Relaxed structures: Fm-3m SrF2(110) on Pbcm CaNb2O4(100)

3 cells of SrF2(110) on 1 of CaNb2O4(100), with [001] along [001]; the film is strained by +1.0% and −3.0% in the plane and +1.0% along its normal. The learned potential PET-MAD placed the film on the substrate, for up to three pairs of terminations. DFT then relaxed up to 6 Å on each side of the interface, with the rest of the substrate held and the rest of the film rigid, and the same atoms of each slab alone.

The interface (20 Ca, 54 F, 40 Nb, 80 O and 27 Sr atoms), relaxed in r2SCAN+rVV10:
221
Lattice="5.8308 0 0 0 11.8797 0 0 0 60.48" pbc="T T F"
Nb 0 8.914 7.631
Nb 2.915 8.914 7.629
O 1.459 7.575 8.295
O 4.374 7.622 8.27
O 1.456 10.199 8.275
O 4.371 10.25 8.295
Ca 4.371 0.111 9.949
Ca 1.457 5.83 9.945
Nb 1.457 8.943 10.014
Nb 4.372 8.878 10.013
O 2.923 4.316 10.849
O 5.818 4.312 10.847
O 0.023 7.585 10.834
O 2.891 7.584 10.835
O 2.938 10.239 10.838
O 5.805 10.239 10.838
O 0.011 1.627 10.851
O 2.905 1.631 10.851
Nb 4.373 2.925 11.619
Nb 1.458 3.018 11.619
Ca 4.373 5.969 11.781
Ca 1.456 11.853 11.785
Nb 0 8.91 12.552
Nb 2.915 8.911 12.551
O 1.461 1.709 13.27
O 4.375 1.671 13.282
O 4.374 4.231 13.269
O 1.457 4.267 13.284
O 1.459 7.638 13.383
O 4.373 7.604 13.371
O 1.456 10.216 13.374
O 4.372 10.18 13.388
Nb 0 2.97 14.113
Nb 2.915 2.97 14.113
Ca 4.373 0.043 14.885
Ca 1.458 5.897 14.885
Nb 4.373 8.865 15.047
Nb 1.458 8.954 15.047
O 0.027 1.637 15.812
O 2.888 1.637 15.812
O 2.942 4.303 15.812
O 5.804 4.303 15.812
O 0.027 7.576 15.89
O 2.888 7.576 15.89
O 2.942 10.243 15.89
O 5.804 10.243 15.89
Nb 4.373 2.925 16.655
Nb 1.458 3.014 16.655
Ca 4.373 5.983 16.817
Ca 1.458 11.837 16.817
Nb 0 8.91 17.588
Nb 2.915 8.91 17.588
O 1.458 1.704 18.307
O 4.373 1.661 18.338
O 4.373 4.236 18.307
O 1.458 4.279 18.338
O 1.458 7.644 18.443
O 4.373 7.601 18.412
O 1.458 10.219 18.412
O 4.373 10.176 18.443
Nb 0 2.97 19.162
Nb 2.915 2.97 19.162
Ca 4.373 0.043 19.933
Ca 1.458 5.897 19.933
Nb 4.373 8.865 20.095
Nb 1.458 8.954 20.095
O 0.027 1.637 20.86
O 2.888 1.637 20.86
O 2.942 4.303 20.86
O 5.804 4.303 20.86
O 0.027 7.576 20.938
O 2.888 7.576 20.938
O 2.942 10.243 20.938
O 5.804 10.243 20.938
Nb 4.373 2.925 21.703
Nb 1.458 3.014 21.703
Ca 4.373 5.983 21.865
Ca 1.458 11.837 21.865
Nb 0 8.91 22.637
Nb 2.915 8.91 22.637
O 1.458 1.704 23.356
O 4.373 1.661 23.387
O 4.373 4.236 23.356
O 1.458 4.279 23.387
O 1.458 7.644 23.491
O 4.373 7.601 23.46
O 1.458 10.219 23.46
O 4.373 10.176 23.491
Nb 0 2.97 24.21
Nb 2.915 2.97 24.21
Ca 4.373 0.043 24.982
Ca 1.458 5.897 24.982
Nb 4.373 8.865 25.144
Nb 1.458 8.954 25.144
O 0.027 1.637 25.909
O 2.888 1.637 25.909
O 2.942 4.303 25.909
O 5.804 4.303 25.909
O 0.027 7.576 25.987
O 2.888 7.576 25.987
O 2.942 10.243 25.987
O 5.804 10.243 25.987
Nb 4.373 2.925 26.752
Nb 1.458 3.014 26.752
Ca 4.373 5.983 26.914
Ca 1.458 11.837 26.914
Nb 0 8.91 27.685
Nb 2.915 8.91 27.685
O 1.458 1.709 28.393
O 4.373 1.67 28.426
O 4.373 4.25 28.391
O 1.458 4.294 28.423
O 4.373 7.62 28.509
O 1.458 7.659 28.546
O 1.458 10.19 28.525
O 4.373 10.14 28.557
Nb 0.001 2.986 29.243
Nb 2.915 2.986 29.243
Ca 4.373 0.022 30.013
Ca 1.458 5.89 30.041
Nb 4.373 8.835 30.216
Nb 1.458 8.916 30.214
O 0.031 1.634 30.874
O 2.886 1.634 30.875
O 2.932 10.204 30.945
O 5.814 10.204 30.945
O 2.947 4.312 30.974
O 5.801 4.312 30.974
O 0.003 7.546 30.972
O 2.913 7.546 30.972
Ca 1.458 11.788 31.685
Nb 4.374 2.897 31.765
Nb 1.459 2.974 31.803
Ca 4.374 5.955 31.917
O 1.459 1.472 33.26
O 4.375 1.497 33.304
O 4.375 4.137 33.516
O 1.459 4.112 33.703
Nb 2.942 2.685 34.169
Nb 5.808 2.685 34.169
Sr 1.463 5.415 36.209
F 2.923 3.416 36.322
F 5.83 3.417 36.321
F 0.056 7.378 36.293
F 2.872 7.378 36.294
Sr 1.464 9.323 36.491
F 0.051 11.294 36.472
F 2.877 11.294 36.473
Sr 1.464 1.29 36.754
F 0.062 5.374 38.334
F 2.866 5.373 38.334
Sr 4.38 7.328 38.285
Sr 4.379 3.455 38.404
Sr 4.38 11.277 38.423
F 0.034 9.302 38.45
F 2.896 9.302 38.45
F 2.967 1.449 38.563
F 5.793 1.449 38.563
Sr 1.465 5.395 40.448
F 2.947 3.428 40.481
F 5.814 3.429 40.481
F 2.964 7.338 40.452
F 5.798 7.338 40.452
Sr 1.465 9.307 40.501
F 2.933 11.303 40.494
F 5.828 11.303 40.493
Sr 1.465 1.427 40.554
F 0.03 1.416 42.539
F 2.9 1.415 42.539
Sr 4.381 3.396 42.539
F 0.03 5.376 42.539
F 2.9 5.375 42.539
Sr 4.381 7.356 42.539
F 0.03 9.336 42.539
F 2.9 9.335 42.539
Sr 4.381 11.316 42.539
Sr 1.466 1.416 44.602
F 2.946 3.396 44.601
F 5.815 3.395 44.602
Sr 1.466 5.376 44.602
F 2.946 7.356 44.601
F 5.815 7.355 44.602
Sr 1.466 9.336 44.602
F 2.946 11.316 44.601
F 5.815 11.315 44.602
F 0.03 1.416 46.664
F 2.9 1.415 46.664
Sr 4.381 3.396 46.664
F 0.03 5.376 46.664
F 2.9 5.375 46.664
Sr 4.381 7.356 46.664
F 0.03 9.336 46.664
F 2.9 9.335 46.664
Sr 4.381 11.316 46.664
Sr 1.466 1.417 48.703
F 2.953 3.395 48.738
F 5.813 3.395 48.739
Sr 1.466 5.377 48.703
F 2.953 7.355 48.738
F 5.813 7.355 48.739
Sr 1.466 9.337 48.703
F 2.953 11.315 48.738
F 5.813 11.315 48.739
F 0.028 1.413 50.759
F 2.901 1.413 50.758
F 0.028 5.373 50.759
F 2.901 5.373 50.758
F 0.028 9.333 50.759
F 2.901 9.333 50.758
Sr 4.38 3.393 50.851
Sr 4.38 7.353 50.851
Sr 4.38 11.313 50.851
Sr 1.466 1.411 52.691
Sr 1.466 5.371 52.691
Sr 1.466 9.331 52.691
F 0.077 3.391 52.837
F 2.857 3.392 52.835
F 0.077 7.351 52.837
F 2.857 7.352 52.835
F 0.077 11.311 52.837
F 2.857 11.312 52.835

The strained slab of Fm-3m SrF2(110) alone (54 F and 27 Sr atoms), relaxed in r2SCAN+rVV10:
81
Lattice="5.8308 0 0 0 11.8797 0 0 0 30.24" pbc="T T F"
F 0.092 3.375 6.884
F 2.872 3.376 6.884
F 0.092 7.334 6.888
F 2.873 7.336 6.885
F 0.093 11.295 6.884
F 2.873 11.295 6.883
Sr 1.482 1.395 7.032
Sr 1.483 5.355 7.033
Sr 1.483 9.316 7.033
Sr 4.397 3.377 8.866
Sr 4.397 7.336 8.867
Sr 4.397 11.296 8.867
F 0.044 1.397 8.962
F 2.919 1.395 8.962
F 0.044 5.355 8.962
F 2.92 5.357 8.963
F 0.047 9.318 8.963
F 2.922 9.318 8.961
Sr 1.481 1.398 11.02
F 2.966 3.378 10.987
F 5.827 3.378 10.986
Sr 1.48 5.358 11.02
F 2.966 7.338 10.987
F 5.827 7.338 10.985
Sr 1.481 9.319 11.02
F 2.966 11.298 10.988
F 5.828 11.299 10.987
F 0.045 1.4 13.059
F 2.915 1.399 13.059
Sr 4.396 3.379 13.059
F 0.045 5.36 13.059
F 2.915 5.358 13.059
Sr 4.396 7.339 13.059
F 0.045 9.32 13.059
F 2.915 9.318 13.059
Sr 4.396 11.299 13.059
Sr 1.48 1.399 15.122
F 2.96 3.38 15.121
F 5.83 3.378 15.121
Sr 1.48 5.359 15.122
F 2.96 7.34 15.121
F 5.83 7.338 15.121
Sr 1.48 9.319 15.122
F 2.96 11.3 15.121
F 5.83 11.298 15.121
F 0.045 1.4 17.183
F 2.915 1.399 17.184
Sr 4.396 3.379 17.184
F 0.045 5.36 17.183
F 2.915 5.358 17.184
Sr 4.396 7.339 17.184
F 0.045 9.32 17.183
F 2.915 9.318 17.184
Sr 4.396 11.299 17.184
Sr 1.481 1.4 19.223
Sr 1.481 5.36 19.223
Sr 1.481 9.32 19.223
F 2.968 3.378 19.258
F 5.828 3.378 19.259
F 2.968 7.338 19.258
F 5.828 7.338 19.259
F 2.968 11.298 19.258
F 5.828 11.298 19.259
F 0.043 1.397 21.279
F 2.915 1.397 21.277
F 0.043 5.357 21.279
F 2.915 5.357 21.277
F 0.043 9.317 21.279
F 2.915 9.316 21.277
Sr 4.395 3.377 21.371
Sr 4.395 7.337 21.371
Sr 4.395 11.296 21.371
Sr 1.481 1.395 23.21
Sr 1.481 5.355 23.21
Sr 1.481 9.315 23.21
F 0.092 3.374 23.357
F 2.872 3.375 23.355
F 0.092 7.334 23.357
F 2.872 7.335 23.355
F 0.092 11.294 23.357
F 2.872 11.295 23.355

The interface (20 Ca, 54 F, 40 Nb, 80 O and 27 Sr atoms), relaxed in r2SCAN+rVV10:
221
Lattice="5.8308 0 0 0 11.8797 0 0 0 60.48" pbc="T T F"
Nb 1.459 8.869 7.855
Nb 4.375 8.962 7.854
O 2.969 7.565 8.527
O 5.784 7.565 8.526
O 0.051 10.262 8.53
O 2.867 10.26 8.531
Ca 4.377 5.954 9.622
Ca 1.462 11.871 9.629
Nb 0 8.913 10.271
Nb 2.916 8.912 10.271
O 1.456 1.699 11.027
O 4.369 4.249 11.027
O 4.37 1.692 11.064
O 1.453 4.255 11.061
O 1.458 7.647 11.089
O 4.374 7.618 11.083
O 1.457 10.205 11.087
O 4.372 10.175 11.095
Nb 2.914 2.973 11.786
Nb 5.829 2.974 11.786
Ca 4.374 0.062 12.575
Ca 1.458 5.883 12.574
Nb 1.457 8.948 12.766
Nb 4.373 8.873 12.766
O 0.023 1.648 13.491
O 2.896 1.648 13.492
O 2.937 4.294 13.493
O 5.81 4.294 13.493
O 0.022 7.573 13.588
O 2.896 7.572 13.589
O 2.937 10.247 13.591
O 5.809 10.247 13.592
Nb 4.373 2.925 14.344
Nb 1.458 3.014 14.344
Ca 4.373 5.983 14.506
Ca 1.458 11.837 14.506
Nb 0 8.91 15.277
Nb 2.915 8.91 15.277
O 1.458 1.704 15.996
O 4.373 1.661 16.027
O 4.373 4.236 15.996
O 1.458 4.279 16.027
O 1.458 7.644 16.132
O 4.373 7.601 16.101
O 1.458 10.219 16.101
O 4.373 10.176 16.132
Nb 0 2.97 16.851
Nb 2.915 2.97 16.851
Ca 4.373 0.043 17.622
Ca 1.458 5.897 17.622
Nb 4.373 8.865 17.784
Nb 1.458 8.954 17.784
O 0.027 1.637 18.549
O 2.888 1.637 18.549
O 2.942 4.303 18.549
O 5.804 4.303 18.549
O 0.027 7.576 18.627
O 2.888 7.576 18.627
O 2.942 10.243 18.627
O 5.804 10.243 18.627
Nb 4.373 2.925 19.392
Nb 1.458 3.014 19.392
Ca 4.373 5.983 19.555
Ca 1.458 11.837 19.555
Nb 0 8.91 20.326
Nb 2.915 8.91 20.326
O 1.458 1.704 21.045
O 4.373 4.236 21.045
O 4.373 1.661 21.076
O 1.458 4.279 21.076
O 4.373 7.601 21.149
O 1.458 10.219 21.149
O 1.458 7.644 21.18
O 4.373 10.176 21.18
Nb 0 2.97 21.899
Nb 2.915 2.97 21.899
Ca 4.373 0.043 22.671
Ca 1.458 5.897 22.671
Nb 4.373 8.865 22.833
Nb 1.458 8.954 22.833
O 0.027 1.637 23.598
O 2.888 1.637 23.598
O 2.942 4.303 23.598
O 5.804 4.303 23.598
O 0.027 7.576 23.676
O 2.888 7.576 23.676
O 2.942 10.243 23.676
O 5.804 10.243 23.676
Nb 4.373 2.925 24.441
Nb 1.458 3.014 24.441
Ca 4.373 5.983 24.603
Ca 1.458 11.837 24.603
Nb 0 8.91 25.375
Nb 2.915 8.91 25.375
O 1.458 1.704 26.093
O 4.373 1.661 26.124
O 4.373 4.236 26.093
O 1.458 4.279 26.124
O 1.458 7.644 26.229
O 4.373 7.601 26.198
O 1.458 10.219 26.198
O 4.373 10.176 26.229
Nb 0 2.97 26.948
Nb 2.915 2.97 26.948
Ca 4.373 0.043 27.719
Ca 1.458 5.897 27.719
Nb 4.373 8.865 27.881
Nb 1.458 8.954 27.881
O 0.023 1.638 28.633
O 2.89 1.634 28.628
O 2.94 4.309 28.628
O 5.808 4.304 28.632
O 0.026 7.596 28.739
O 2.888 7.597 28.738
O 2.942 10.224 28.738
O 5.805 10.224 28.739
Nb 4.363 2.931 29.456
Nb 1.467 3.013 29.454
Ca 4.367 6.02 29.648
Ca 1.463 11.803 29.649
Nb 0 8.911 30.471
Nb 2.916 8.911 30.47
O 1.482 1.711 31.103
O 4.339 1.661 31.143
O 4.351 4.234 31.106
O 1.486 4.281 31.149
O 1.46 7.648 31.226
O 4.374 7.624 31.187
O 1.457 10.198 31.186
O 4.373 10.174 31.227
Nb 0.001 2.97 31.879
Nb 2.914 2.981 31.992
Ca 1.415 5.995 32.673
Ca 4.41 11.836 32.673
O 5.819 1.651 33.485
O 5.818 4.276 33.515
O 2.968 1.651 33.776
O 2.842 4.345 33.801
Nb 1.298 2.935 34.41
Nb 4.516 3.005 34.39
F 1.725 7.096 34.763
F 4.038 10.78 34.759
Sr 2.93 8.915 35.676
F 0.533 4.359 35.944
Sr 2.875 0.582 36.043
F 3.015 3.007 36.09
Sr 2.792 5.398 36.061
F 4.411 7.102 36.057
F 1.383 10.662 36.057
Sr 0.031 2.983 37.923
F 1.55 8.701 37.879
F 4.306 9.105 37.877
F 4.37 0.886 38.004
F 4.316 4.949 38.005
Sr 5.732 6.949 38.043
Sr 0.098 10.877 38.044
F 1.525 0.98 38.08
F 1.5 5.136 38.149
F 1.458 2.983 40.049
F 4.435 2.975 40.041
Sr 2.932 8.921 40.037
F 1.476 10.868 40.049
Sr 2.963 1.013 40.079
Sr 2.928 4.954 40.093
F 1.427 6.986 40.111
F 4.393 6.971 40.051
F 4.442 10.883 40.084
F 1.509 1.008 42.126
F 4.379 1.007 42.126
Sr 0.029 2.988 42.126
F 1.509 4.968 42.126
F 4.379 4.967 42.126
Sr 0.029 6.947 42.126
F 1.509 8.928 42.126
F 4.379 8.927 42.126
Sr 0.029 10.907 42.126
Sr 2.945 1.008 44.189
F 1.463 2.987 44.188
F 4.424 2.988 44.188
Sr 2.945 4.968 44.189
F 1.463 6.947 44.188
F 4.424 6.948 44.188
Sr 2.945 8.927 44.189
F 1.463 10.906 44.188
F 4.424 10.908 44.188
F 1.509 1.008 46.251
F 4.379 1.007 46.251
Sr 0.029 2.988 46.251
F 1.509 4.968 46.251
F 4.379 4.967 46.251
Sr 0.029 6.947 46.251
F 1.509 8.928 46.251
F 4.379 8.927 46.251
Sr 0.029 10.907 46.251
Sr 2.945 1.009 48.29
F 1.461 2.986 48.326
F 4.432 2.987 48.325
Sr 2.945 4.969 48.29
F 1.461 6.946 48.326
F 4.432 6.947 48.325
Sr 2.945 8.928 48.29
F 1.461 10.906 48.326
F 4.432 10.906 48.325
F 1.507 1.005 50.346
F 4.379 1.005 50.345
F 1.507 4.965 50.346
F 4.379 4.965 50.345
F 1.507 8.925 50.346
F 4.379 8.925 50.345
Sr 0.028 2.985 50.438
Sr 0.028 6.945 50.438
Sr 0.028 10.905 50.438
Sr 2.945 1.003 52.278
Sr 2.945 4.963 52.278
Sr 2.945 8.923 52.278
F 1.556 2.983 52.424
F 4.336 2.983 52.422
F 1.556 6.943 52.424
F 4.336 6.943 52.422
F 1.556 10.902 52.424
F 4.336 10.903 52.422
